Relaxed point defects in Ga4As3P (P-43m)

Each is one defect in a periodic cell, named by the atoms that it adds and removes. Nearby atoms may have rearranged, and its site needn't be the most stable one. Unless it was free, the lattice is the bulk crystal's, which may come from another functional.

Ag in place of one Ga atom (AgAs18Ga23P6, charge -2), relaxed in r2SCAN:
48
Lattice="-5.6111 -5.6111 5.6111 -5.6111 5.6111 5.6111 -5.6111 0 -11.2221" pbc="T T T"
Ga -9.78 -1.355 -6.988
Ga -6.977 1.449 -7.006
As -8.397 -2.76 -5.614
P -11.212 0.001 -5.607
P -5.594 0.031 -5.639
As -8.425 2.818 -5.595
Ag -9.915 -4.297 -4.3
Ga -6.979 -1.353 -4.288
Ga -4.224 1.38 -4.263
Ga -12.586 -1.357 -4.172
Ga -9.84 1.393 -4.229
As -11.217 -2.759 -2.779
As -5.634 -2.801 -2.803
As -14.032 0.025 -2.772
As -8.414 -0.004 -2.806
As -2.822 -0.007 -2.835
As -11.207 2.821 -2.815
As -5.588 2.788 -2.804
Ga -4.234 -1.396 -1.39
Ga -9.893 -1.347 -1.361
Ga -6.99 1.372 -1.383
Ga -12.601 1.45 -1.352
Ga -9.798 4.244 -1.384
As -8.408 -2.79 -0.012
P -11.238 0.029 0.035
P -5.603 -0.01 -0.011
As -8.425 2.775 0.019
Ga -4.21 1.367 1.345
Ga -12.611 -1.363 1.431
Ga -6.98 -1.386 1.381
Ga -9.858 1.377 1.408
Ga -6.99 4.205 1.381
As -5.602 -2.795 2.822
As -14.002 -0.005 2.84
As -8.415 -0.008 2.815
As -2.778 0.025 2.776
As -5.596 2.766 2.779
Ga -6.984 -4.277 4.221
Ga -12.599 1.333 4.244
Ga -6.979 1.37 4.241
Ga -4.263 4.223 4.228
Ga -9.831 -1.394 4.251
P -5.677 5.536 5.533
As -8.382 -2.803 5.614
P -11.21 -0.018 5.639
As -8.443 2.772 5.614
Ga -6.987 4.225 6.946
Ga -9.854 1.362 7.017

Ag in place of one Ga atom (AgAs18Ga23P6, atomic moments summing to 1.2 μB), relaxed in r2SCAN:
48
Lattice="-5.6111 -5.6111 5.6111 -5.6111 5.6111 5.6111 -5.6111 0 -11.2221" pbc="T T T"
Ga -9.845 -1.388 -6.953
Ga -7.007 1.377 -6.997
As -8.321 -2.749 -5.592
P -11.224 0.006 -5.599
P -5.594 0.033 -5.629
As -8.426 2.82 -5.616
Ag -9.88 -4.309 -4.341
Ga -4.221 1.395 -4.253
Ga -6.93 -1.337 -4.232
Ga -9.836 1.385 -4.23
As -11.252 -2.77 -2.774
As -14.028 0.002 -2.765
As -8.394 0.01 -2.814
As -2.83 -0.005 -2.831
As -11.217 2.822 -2.821
Ga -9.804 -1.375 -1.384
Ga -4.226 -1.379 -1.374
Ga -12.569 1.396 -1.365
Ga -6.981 1.384 -1.379
Ga -9.846 4.264 -1.4
As -8.387 -2.8 0.005
P -0.142 -0.071 -0.045
P -11.197 -0.001 -0.005
P -5.608 -0.001 -0.001
As -8.415 2.815 -0.015
Ga -12.58 -1.375 1.361
Ga -6.969 -1.375 1.391
Ga -9.827 1.38 1.378
Ga -4.236 1.374 1.38
Ga -6.994 4.231 1.376
As -11.212 -2.804 2.802
As -5.611 -2.821 2.832
As -13.946 0.014 2.844
As -8.41 -0.005 2.807
As -2.816 -0.015 2.804
As -11.198 2.812 2.804
As -5.622 2.793 2.796
Ga -7.031 -4.25 4.217
Ga -9.843 -1.375 4.239
Ga -6.991 1.376 4.239
Ga -4.276 4.24 4.249
Ga -12.549 1.392 4.26
As -8.424 -2.806 5.61
P -11.214 -0.01 5.631
As -8.457 2.761 5.616
Ga -7 -1.367 6.988
Ga -9.854 1.357 7.016
Ga -7.045 4.188 6.974

Ag in place of one Ga atom (AgAs18Ga23P6, charge +2, atomic moments summing to 1.2 μB), relaxed in r2SCAN:
48
Lattice="-5.6111 -5.6111 5.6111 -5.6111 5.6111 5.6111 -5.6111 0 -11.2221" pbc="T T T"
As -8.427 -0.016 -8.398
Ga -7.033 1.353 -6.949
As -8.31 -2.802 -5.644
P -11.219 -0.004 -5.597
P -5.626 0.014 -5.598
As -8.438 2.828 -5.602
Ag -9.889 -4.314 -4.296
Ga -6.962 -1.373 -4.192
Ga -9.835 1.373 -4.229
Ga -4.245 1.401 -4.236
As -14.011 -0.016 -2.801
As -8.409 -0.001 -2.807
As -2.836 -0.008 -2.833
As -11.21 2.828 -2.828
As -11.26 -2.806 -2.726
Ga -9.788 -1.386 -1.363
Ga -4.227 -1.36 -1.368
Ga -12.546 1.348 -1.407
Ga -6.983 1.388 -1.385
Ga -9.892 4.277 -1.381
As -8.395 -2.807 0.025
P -11.183 0.005 -0.019
P -5.612 0.004 -0.005
As -8.407 2.833 -0.027
Ga -12.574 -1.353 1.329
Ga -6.977 -1.356 1.388
Ga -1.415 -1.384 1.382
Ga -9.824 1.391 1.371
Ga -4.244 1.37 1.382
Ga -6.989 4.249 1.373
As -11.231 -2.781 2.809
As -5.617 -2.821 2.803
As -8.411 0.009 2.804
As -11.187 2.805 2.815
As -5.633 2.794 2.79
As -13.935 0.018 2.869
Ga -7.042 -4.219 4.188
Ga -9.838 -1.361 4.238
Ga -6.989 1.378 4.242
Ga -4.241 4.226 4.211
Ga -4.279 -1.406 4.259
Ga -12.532 1.426 4.294
P -5.721 5.547 5.507
As -8.429 -2.818 5.606
P -11.201 -0.003 5.634
As -8.426 2.792 5.608
Ga -6.978 -1.401 6.964
Ga -9.827 1.378 7.004

Ag in place of one Ga atom (AgAs18Ga23P6, charge +4), loosely relaxed in r2SCAN:
48
Lattice="-5.6111 -5.6111 5.6111 -5.6111 5.6111 5.6111 -5.6111 0 -11.2221" pbc="T T T"
Ga -6.979 1.269 -7.041
As -8.298 -2.714 -5.808
P -5.655 -0.022 -5.616
As -8.376 2.635 -5.617
Ga -9.884 1.255 -4.326
Ga -4.251 1.306 -4.266
Ga -7.032 -1.348 -4.199
Ag -9.426 -3.738 -3.72
As -11.094 2.918 -3.031
As -11.416 -2.747 -2.77
As -5.69 -2.734 -2.752
As -2.887 -0.102 -2.828
As -8.549 -0.023 -2.774
As -5.536 2.647 -2.705
Ga -15.065 -1.644 -1.659
Ga -12.516 1.527 -1.708
Ga -10.053 -1.384 -1.359
Ga -7.103 1.345 -1.362
Ga -7.02 -4.163 -1.344
Ga -4.356 -1.319 -1.323
Ga -9.925 4.225 -1.348
As -8.554 -2.788 -0.003
P -5.733 0.006 0.025
As -8.502 2.784 0
P -11.525 0.154 0.122
P -13.844 0.411 0.464
Ga -7.124 -1.356 1.35
Ga -4.362 1.349 1.376
Ga -7.038 4.199 1.357
Ga -12.538 -1.727 1.481
Ga -9.958 1.465 1.459
Ga -1.803 -1.682 1.61
As -5.693 -2.801 2.734
As -8.521 0.015 2.792
As -2.929 -0.006 2.828
As -5.665 2.826 2.832
As -13.861 -0.187 2.912
Ga -7.425 -3.923 3.895
Ga -4.395 -1.416 4.209
Ga -9.926 -1.33 4.246
Ga -7.056 1.365 4.202
As -8.561 2.746 5.54
P -11.34 -0.014 5.606
P -5.698 -0.024 5.555
As -8.551 -2.793 5.652
Ga -7.029 -1.394 6.899
Ga -9.99 1.335 6.939
As -8.409 0.063 8.271

Ag in place of one Ga atom (AgAs18Ga23P6, charge -1, atomic moments summing to 0.6 μB), relaxed in r2SCAN:
48
Lattice="-5.6111 -5.6111 5.6111 -5.6111 5.6111 5.6111 -5.6111 0 -11.2221" pbc="T T T"
As -8.412 0.006 -8.415
Ga -9.809 -1.4 -6.961
Ga -7.023 1.431 -6.969
As -8.342 -2.814 -5.619
P -11.21 -0.014 -5.593
P -5.63 0.033 -5.615
As -8.453 2.838 -5.591
Ag -9.901 -4.313 -4.281
Ga -6.979 -1.373 -4.25
Ga -4.243 1.39 -4.252
Ga -12.576 -1.396 -4.185
Ga -9.841 1.388 -4.225
As -5.607 -2.792 -2.792
As -14.018 0.005 -2.782
As -8.422 -0.01 -2.805
As -2.833 0.002 -2.84
As -11.208 2.84 -2.835
As -11.231 -2.805 -2.731
Ga -9.867 -1.371 -1.356
Ga -4.227 -1.375 -1.379
Ga -12.563 1.419 -1.391
Ga -6.998 1.38 -1.391
Ga -9.854 4.283 -1.389
As -8.407 -2.783 0.017
P -11.211 0.033 0.014
P -5.61 0.005 -0.01
As -8.426 2.816 -0.012
Ga -1.391 -1.364 1.338
Ga -6.976 -1.366 1.392
Ga -12.607 -1.34 1.382
Ga -9.842 1.395 1.396
Ga -4.223 1.368 1.364
Ga -6.991 4.223 1.378
As -11.226 -2.794 2.803
As -5.607 -2.801 2.818
As -8.414 0.007 2.818
As -5.61 2.779 2.785
As -13.954 0.035 2.877
Ga -7.017 -4.252 4.2
Ga -9.839 -1.379 4.249
Ga -4.279 4.241 4.222
Ga -12.559 1.395 4.288
Ga -6.976 1.371 4.252
P -5.701 5.569 5.517
As -8.401 -2.804 5.613
P -11.205 -0.002 5.644
As -8.434 2.786 5.616
Ga -9.832 1.372 7.019

Ag in place of one Ga atom (AgAs18Ga23P6, charge +1, atomic moments summing to 1.8 μB), relaxed in r2SCAN:
48
Lattice="-5.6111 -5.6111 5.6111 -5.6111 5.6111 5.6111 -5.6111 0 -11.2221" pbc="T T T"
As -8.406 0.008 -8.406
Ga -6.991 1.377 -6.968
As -8.345 -2.734 -5.643
P -11.216 0.02 -5.598
P -5.594 0.024 -5.601
As -8.412 2.82 -5.599
Ag -9.879 -4.278 -4.28
Ga -6.96 -1.344 -4.202
Ga -9.829 1.388 -4.219
Ga -4.222 1.399 -4.227
As -5.591 -2.794 -2.791
As -14.016 0.009 -2.786
As -8.395 0.023 -2.792
As -2.811 -0.001 -2.811
As -11.208 2.822 -2.8
As -11.246 -2.744 -2.744
Ga -15.445 -1.385 -1.384
Ga -4.225 -1.363 -1.364
Ga -12.573 1.38 -1.371
Ga -6.968 1.396 -1.363
Ga -9.855 4.242 -1.355
Ga -9.799 -1.345 -1.348
As -8.396 -2.795 0.019
P -11.204 0.02 0.016
P -5.599 0.008 0.01
As -8.401 2.816 0.011
Ga -12.57 -1.374 1.369
Ga -6.974 -1.358 1.391
Ga -1.396 -1.392 1.396
Ga -9.828 1.393 1.396
Ga -4.224 1.386 1.38
Ga -6.979 4.246 1.386
As -11.205 -2.792 2.822
As -5.606 -2.802 2.814
As -8.404 0.011 2.817
As -5.614 2.8 2.802
As -13.958 -0.026 2.871
Ga -7.007 -4.216 4.219
Ga -9.831 -1.358 4.247
Ga -4.256 -1.358 4.242
Ga -6.983 1.39 4.247
Ga -12.561 1.404 4.273
P -5.696 5.539 5.536
As -8.41 -2.799 5.617
P -11.203 0.002 5.636
As -8.423 2.8 5.617
Ga -6.982 -1.358 6.98
Ga -9.838 1.384 7.006

Ag in place of one Ga atom (AgAs18Ga23P6, charge +3, atomic moments summing to 0.5 μB), relaxed in r2SCAN:
48
Lattice="-5.6111 -5.6111 5.6111 -5.6111 5.6111 5.6111 -5.6111 0 -11.2221" pbc="T T T"
Ga -7.044 1.297 -7.051
As -8.465 -2.879 -5.674
P -5.635 -0.02 -5.701
As -8.474 2.77 -5.716
P -9.944 -4.367 -4.381
Ga -6.938 -1.353 -4.311
Ga -9.873 1.318 -4.345
Ga -4.306 1.345 -4.283
As -11.273 -2.868 -2.879
Ag -8.522 -2.901 -2.867
As -2.887 -0.107 -2.912
As -8.454 0.002 -2.867
As -5.671 2.771 -2.861
As -11.225 2.714 -2.84
Ga -12.65 1.262 -1.452
Ga -4.298 -1.387 -1.4
Ga -7.021 1.352 -1.428
Ga -9.913 4.2 -1.431
Ga -9.928 -1.323 -1.336
P -5.67 -0.034 -0.058
As -8.462 2.778 -0.087
As -8.451 -2.857 -0.003
P -11.295 -0.012 -0.003
Ga -12.645 -1.466 1.275
Ga -7.023 -1.396 1.321
Ga -9.844 1.344 1.318
Ga -4.318 1.316 1.331
Ga -7.029 4.141 1.313
As -5.601 -2.86 2.705
As -14.075 -0.065 2.719
As -8.456 -0.055 2.749
As -2.903 -0.054 2.789
As -11.203 2.759 2.763
As -5.667 2.754 2.754
Ga -7.298 -4.044 3.877
Ga -7.019 1.311 4.144
Ga -9.879 -1.435 4.155
Ga -4.351 -1.435 4.224
Ga -4.336 4.214 4.188
Ga -12.536 1.28 4.27
As -8.491 2.712 5.494
As -8.482 -2.871 5.585
P -11.233 -0.115 5.592
P -5.676 -0.035 5.552
Ga -7.028 -1.425 6.885
Ga -9.855 1.269 6.926
Ga -7.346 3.848 7.222
As -8.455 -0.098 8.363
